Relaxed point defects in Ti3C8Sc6 (P-31m)

Each is one defect in a periodic cell, named by the atoms that it adds and removes. Nearby atoms may have rearranged, and its site needn't be the most stable one. Unless it was free, the lattice is the bulk crystal's, which may come from another functional.

One interstitial He atom (C24HeSc18Ti9), relaxed in r2SCAN with the lattice free:
52
Lattice="8.3614 4.8274 0 -8.3614 4.8274 0 5.5742 0 7.9921" pbc="T T T"
Ti 0.01 0.014 0.007
C -0.91 1.608 1.218
C -3.695 3.252 1.207
C 1.882 3.258 1.198
C -6.512 4.842 1.218
C -0.941 4.842 1.207
C 4.626 4.842 1.198
C -3.695 6.432 1.207
C 1.882 6.426 1.198
C -0.91 8.076 1.218
Sc 1.011 1.748 2.53
Sc 6.37 4.842 2.53
Sc 1.011 7.936 2.53
Sc -1.79 3.131 2.553
Sc 3.784 3.132 2.551
Sc -4.752 4.842 2.553
Sc 0.823 4.842 2.551
Sc -1.79 6.552 2.553
Sc 3.784 6.551 2.551
C 2.796 1.623 3.995
C 0.01 3.231 3.995
C 5.586 3.234 3.995
He 8.371 4.842 3.995
C 0.01 6.453 3.995
C 5.586 6.45 3.995
C 2.796 8.061 3.995
Sc 4.597 1.724 5.439
Sc 1.81 3.131 5.437
Sc -0.803 4.842 5.439
Sc 4.772 4.842 5.437
Sc 1.81 6.552 5.437
Sc 4.597 7.96 5.439
Sc 7.371 3.109 5.46
Sc 10.373 4.842 5.46
Sc 7.371 6.575 5.46
C 6.499 1.598 6.792
C 9.291 3.249 6.772
C 3.715 3.252 6.783
C 0.961 4.842 6.783
C 6.532 4.842 6.772
C 12.116 4.842 6.792
C 3.715 6.432 6.783
C 9.291 6.435 6.772
C 6.499 8.085 6.792
Ti 2.797 1.624 7.991
Ti 8.372 1.623 7.991
Ti 0.011 3.233 7.991
Ti 5.583 3.233 7.991
Ti 11.158 3.232 7.991
Ti 2.797 4.842 7.991
Ti 8.371 4.842 7.983
Ti 5.583 6.451 7.991
